Relaxed crystal structures

Pr2Cu4As5 (I4/mmm), relaxed in r2SCAN:
{"group": "I4/mmm", "cell": {"a": 4.005, "c": 25.878}, "sites": [["Pr", "4e", 0, 0, 0.1561], ["Cu", "8g", 0, 0.5, 0.0536], ["As", "2a", 0, 0, 0], ["As", "4d", 0, 0.5, 0.25], ["As", "4e", 0, 0, 0.3901]]}

Ti5Cu4As4 (I4/m), relaxed in r2SCAN:
{"group": "I4/m", "cell": {"a": 10.163, "c": 3.636}, "sites": [["Ti", "2a", 0, 0, 0], ["Ti", "8h", 0.3737, 0.3018, 0], ["Cu", "8h", 0.5837, 0.099, 0], ["As", "8h", 0.2445, 0.0634, 0]]}

Ti3Cu2As4 (P-3m1), relaxed in r2SCAN:
{"group": "P-3m1", "cell": {"a": 3.774, "c": 12.203}, "sites": [["Ti", "1a", 0, 0, 0], ["Ti", "2c", 0, 0, 0.2426], ["As", "2d", "1/3", "2/3", 0.1198], ["As", "2d", "1/3", "2/3", 0.6399], ["Cu", "2d", "1/3", "2/3", 0.4374]]}

Ti3Cu2As4 (R-3m), relaxed in r2SCAN:
{"group": "R-3m", "cell": {"a": 3.742, "c": 36.866}, "sites": [["Ti", "3a", 0, 0, 0], ["Ti", "6c", 0, 0, 0.412], ["As", "6c", 0, 0, 0.2937], ["As", "6c", 0, 0, 0.1194], ["Cu", "6c", 0, 0, 0.1865]]}

TiCuAs (P4/nmm), relaxed in r2SCAN:
{"group": "P4/nmm", "origin": 1, "cell": {"a": 3.585, "c": 6.725}, "sites": [["Cu", "2a", 0, 0, 0], ["Ti", "2c", 0, 0.5, 0.3651], ["As", "2c", 0, 0.5, 0.7449]]}

Ca2CuAs2 (P63/mmc), relaxed in r2SCAN:
{"group": "P6_3/mmc", "cell": {"a": 4.086, "c": 15.73}, "sites": [["Ca", "4f", "1/3", "2/3", 0.1133], ["Cu", "2b", 0, 0, 0.25], ["As", "2a", 0, 0, 0], ["As", "2d", "1/3", "2/3", 0.75]]}

Mg2CuAs2 (P3m1), relaxed in PBEsol:
{"group": "P3m1", "cell": {"a": 4.023, "c": 6.726}, "sites": [["Mg", "1a", 0, 0, 0], ["As", "1b", "1/3", "2/3", 0.2416], ["As", "1c", "2/3", "1/3", 0.7762], ["Mg", "1b", "1/3", "2/3", 0.6235], ["Cu", "1c", "2/3", "1/3", 0.38]]}

Na7Cu4As4 (Pm), relaxed in r2SCAN:
{"group": "Pm", "cell": {"a": 8.806, "b": 5.117, "c": 7.261, "beta": 89.11}, "sites": [["As", "1a", 0, 0, 0.264], ["As", "1a", 0.5182, 0, 0.7485], ["As", "1b", -0.0027, 0.5, 0.7383], ["As", "1b", 0.4983, 0.5, 0.2182], ["Cu", "2c", -0.0015, 0.2499, 0.0005], ["Cu", "2c", 0.5085, 0.2497, 0.4845], ["Na", "1a", 0.8717, 0, 0.6424], ["Na", "1a", 0.6775, 0, 0.1297], ["Na", "1a", 0.3224, 0, 0.1262], ["Na", "1b", 0.1778, 0.5, 0.3838], ["Na", "1b", 0.8238, 0.5, 0.3558], ["Na", "1b", 0.674, 0.5, 0.8444], ["Na", "1b", 0.3202, 0.5, 0.8197]]}

Zr2CuAs2 (P63/mmc), relaxed in PBEsol:
{"group": "P6_3/mmc", "cell": {"a": 3.947, "c": 12.955}, "sites": [["Zr", "4f", "1/3", "2/3", 0.1082], ["Cu", "2b", 0, 0, 0.25], ["As", "2a", 0, 0, 0], ["As", "2d", "1/3", "2/3", 0.75]]}

Ti5Cu3As6 (P-3m1), relaxed in r2SCAN:
{"group": "P-3m1", "cell": {"a": 3.762, "c": 18.811}, "sites": [["Ti", "1a", 0, 0, 0], ["Ti", "2c", 0, 0, 0.157], ["Ti", "2c", 0, 0, 0.3143], ["As", "2d", "1/3", "2/3", 0.0783], ["As", "2d", "1/3", "2/3", 0.7651], ["As", "2d", "1/3", "2/3", 0.3921], ["Cu", "2d", "1/3", "2/3", 0.5595], ["Cu", "1b", 0, 0, 0.5]]}

TiCuAs (Pnma), relaxed in r2SCAN:
{"group": "Pnma", "cell": {"a": 6.285, "b": 3.632, "c": 7.579}, "sites": [["Ti", "4c", 0.033, 0.25, 0.659], ["Cu", "4c", 0.1389, 0.25, 0.0608], ["As", "4c", 0.764, 0.25, 0.1381]]}

Nb3Cu2As4 (P-3m1), relaxed in r2SCAN:
{"group": "P-3m1", "cell": {"a": 3.649, "c": 13.283}, "sites": [["Nb", "1a", 0, 0, 0], ["Nb", "2c", 0, 0, 0.2459], ["As", "2d", "1/3", "2/3", 0.1219], ["As", "2d", "1/3", "2/3", 0.635], ["Cu", "2d", "1/3", "2/3", 0.4461]]}

Nb3Cu2As4 (R3m), relaxed in r2SCAN:
{"group": "R3m", "cell": {"a": 3.564, "c": 41.287}, "sites": [["As", "3a", 0, 0, 0], ["As", "3a", 0, 0, 0.0805], ["As", "3a", 0, 0, 0.1614], ["As", "3a", 0, 0, 0.2417], ["Nb", "3a", 0, 0, 0.3723], ["Nb", "3a", 0, 0, 0.4543], ["Nb", "3a", 0, 0, 0.5357], ["Cu", "3a", 0, 0, 0.9373], ["Cu", "3a", 0, 0, 0.3031]]}

BaCu2As2 (I4/mmm), relaxed in PBEsol:
{"group": "I4/mmm", "cell": {"a": 4.213, "c": 11.125}, "sites": [["Ba", "2a", 0, 0, 0], ["Cu", "4d", 0, 0.5, 0.25], ["As", "4e", 0, 0, 0.3623]]}
